Relaxed surfaces of Hf2OsSi2 (C2/m)

Miller indices refer to the conventional cell with roughly a = 9.8 Å, b = 4.0 Å, c = 9.4 Å, beta = 118.0°. A slab's termination, or an adsorbate's site, needn't be the most stable one. Unless it was free, the lattice is the bulk crystal's, which may come from another functional.

A (20-1) slab (12 Hf, 6 Os and 12 Si atoms), relaxed in r2SCAN:
30
Lattice="4.028 0 0 2.014 8.3016 0 0 0 28.2095" pbc="T T F"
Si 4.028 3.775 7.374
Hf 2.014 5.69 7.638
Hf 4.028 1.093 8.115
Si 4.028 7.417 8.447
Os 2.014 3.084 8.621
Os 4.028 5.172 9.45
Si 2.014 0.976 10.055
Si 2.014 4.59 10.535
Hf 2.014 7.394 10.503
Hf 4.028 2.554 10.865
Hf 4.028 5.483 12.418
Si 2.014 3.34 12.643
Hf 2.014 0.622 12.8
Si 2.014 7.054 13.317
Os 4.028 2.839 13.741
Os 2.014 4.899 14.468
Si 4.028 0.683 14.893
Hf 4.028 7.116 15.409
Si 4.028 4.397 15.566
Hf 2.014 2.255 15.791
Hf 2.014 5.184 17.345
Hf 4.028 0.343 17.707
Si 4.028 3.148 17.675
Si 4.028 6.761 18.155
Os 2.014 2.566 18.76
Os 4.028 4.654 19.589
Si 2.014 0.32 19.762
Hf 2.014 6.644 20.094
Hf 4.028 2.048 20.572
Si 2.014 3.962 20.836
